Relaxed structures: Ti8Co3Ag

In Ti8Co3Ag, every Co atom was replaced by Mn, Fe or Ir. Each began in the structure of Ti8Co3Ag, and the atoms and the lattice relaxed within its symmetry.

Ti8Co3Ag (P4/mmm), spin-polarized, relaxed in LDA (our DFT code) (doubtful):
{"group": "P4/mmm", "cell": {"a": 2.912, "c": 19.78}, "sites": [["Ag", "1b", 0, 0, 0.5], ["Co", "1a", 0, 0, 0], ["Co", "2h", 0.5, 0.5, 0.2364], ["Ti", "2g", 0, 0, 0.1626], ["Ti", "2g", 0, 0, 0.31], ["Ti", "2h", 0.5, 0.5, 0.0737], ["Ti", "2h", 0.5, 0.5, 0.4012]]}

Ti8Mn3Ag (P4/mmm), relaxed in PBEsol (VASP):
{"group": "P4/mmm", "cell": {"a": 2.972, "c": 19.891}, "sites": [["Ag", "1b", 0, 0, 0.5], ["Mn", "1a", 0, 0, 0], ["Mn", "2h", 0.5, 0.5, 0.2355], ["Ti", "2g", 0, 0, 0.1684], ["Ti", "2g", 0, 0, 0.3101], ["Ti", "2h", 0.5, 0.5, 0.0701], ["Ti", "2h", 0.5, 0.5, 0.4018]]}

Ti8Mn3Ag (P4/mmm), relaxed in LDA (our DFT code):
{"group": "P4/mmm", "cell": {"a": 2.939, "c": 19.657}, "sites": [["Ag", "1b", 0, 0, 0.5], ["Mn", "1a", 0, 0, 0], ["Mn", "2h", 0.5, 0.5, 0.2358], ["Ti", "2g", 0, 0, 0.1682], ["Ti", "2g", 0, 0, 0.3102], ["Ti", "2h", 0.5, 0.5, 0.0703], ["Ti", "2h", 0.5, 0.5, 0.402]]}

Ti8Fe3Ag (P4/mmm), relaxed in PBEsol (VASP):
{"group": "P4/mmm", "cell": {"a": 2.935, "c": 20.027}, "sites": [["Ag", "1b", 0, 0, 0.5], ["Fe", "1a", 0, 0, 0], ["Fe", "2h", 0.5, 0.5, 0.2353], ["Ti", "2g", 0, 0, 0.1638], ["Ti", "2g", 0, 0, 0.3082], ["Ti", "2h", 0.5, 0.5, 0.0721], ["Ti", "2h", 0.5, 0.5, 0.4004]]}

Ti8Fe3Ag (P4/mmm), relaxed in LDA (our DFT code):
{"group": "P4/mmm", "cell": {"a": 2.904, "c": 19.783}, "sites": [["Ag", "1b", 0, 0, 0.5], ["Fe", "1a", 0, 0, 0], ["Fe", "2h", 0.5, 0.5, 0.2355], ["Ti", "2g", 0, 0, 0.1636], ["Ti", "2g", 0, 0, 0.3083], ["Ti", "2h", 0.5, 0.5, 0.0722], ["Ti", "2h", 0.5, 0.5, 0.4005]]}

Ti8Ir3Ag (P4/mmm), relaxed in r2SCAN (our DFT code):
{"group": "P4/mmm", "cell": {"a": 3.043, "c": 20.439}, "sites": [["Ag", "1b", 0, 0, 0.5], ["Ir", "1a", 0, 0, 0], ["Ir", "2h", 0.5, 0.5, 0.2403], ["Ti", "2g", 0, 0, 0.1621], ["Ti", "2g", 0, 0, 0.3186], ["Ti", "2h", 0.5, 0.5, 0.0779], ["Ti", "2h", 0.5, 0.5, 0.4057]]}

Ti8Ir3Ag (P4/mmm), relaxed in PBEsol (VASP):
{"group": "P4/mmm", "cell": {"a": 3.026, "c": 20.16}, "sites": [["Ag", "1b", 0, 0, 0.5], ["Ir", "1a", 0, 0, 0], ["Ir", "2h", 0.5, 0.5, 0.2405], ["Ti", "2g", 0, 0, 0.1622], ["Ti", "2g", 0, 0, 0.3195], ["Ti", "2h", 0.5, 0.5, 0.0784], ["Ti", "2h", 0.5, 0.5, 0.4062]]}

Ti8Ir3Ag (P4/mmm), relaxed in LDA (our DFT code):
{"group": "P4/mmm", "cell": {"a": 3.004, "c": 19.887}, "sites": [["Ag", "1b", 0, 0, 0.5], ["Ir", "1a", 0, 0, 0], ["Ir", "2h", 0.5, 0.5, 0.241], ["Ti", "2g", 0, 0, 0.1623], ["Ti", "2g", 0, 0, 0.3204], ["Ti", "2h", 0.5, 0.5, 0.0788], ["Ti", "2h", 0.5, 0.5, 0.4068]]}

Ti8Ir3Ag (P4/mmm), held on the lattice of Ti8Co3Ag, relaxed in r2SCAN (our DFT code):
{"group": "P4/mmm", "cell": {"a": 2.987, "c": 20.306}, "sites": [["Ag", "1b", 0, 0, 0.5], ["Ir", "1a", 0, 0, 0], ["Ir", "2h", 0.5, 0.5, 0.2411], ["Ti", "2g", 0, 0, 0.1624], ["Ti", "2g", 0, 0, 0.32], ["Ti", "2h", 0.5, 0.5, 0.0786], ["Ti", "2h", 0.5, 0.5, 0.4067]]}

Ti8Ir3Ag (P4/mmm), held on the lattice of Ti8Co3Ag, relaxed in PBEsol (VASP):
{"group": "P4/mmm", "cell": {"a": 2.941, "c": 20.045}, "sites": [["Ag", "1b", 0, 0, 0.5], ["Ir", "1a", 0, 0, 0], ["Ir", "2h", 0.5, 0.5, 0.2415], ["Ti", "2g", 0, 0, 0.1623], ["Ti", "2g", 0, 0, 0.3212], ["Ti", "2h", 0.5, 0.5, 0.0793], ["Ti", "2h", 0.5, 0.5, 0.4073]]}

Ti8Ir3Ag (P4/mmm), held on the lattice of Ti8Co3Ag, relaxed in LDA (our DFT code):
{"group": "P4/mmm", "cell": {"a": 2.912, "c": 19.78}, "sites": [["Ag", "1b", 0, 0, 0.5], ["Ir", "1a", 0, 0, 0], ["Ir", "2h", 0.5, 0.5, 0.2419], ["Ti", "2g", 0, 0, 0.1623], ["Ti", "2g", 0, 0, 0.3221], ["Ti", "2h", 0.5, 0.5, 0.0798], ["Ti", "2h", 0.5, 0.5, 0.4077]]}
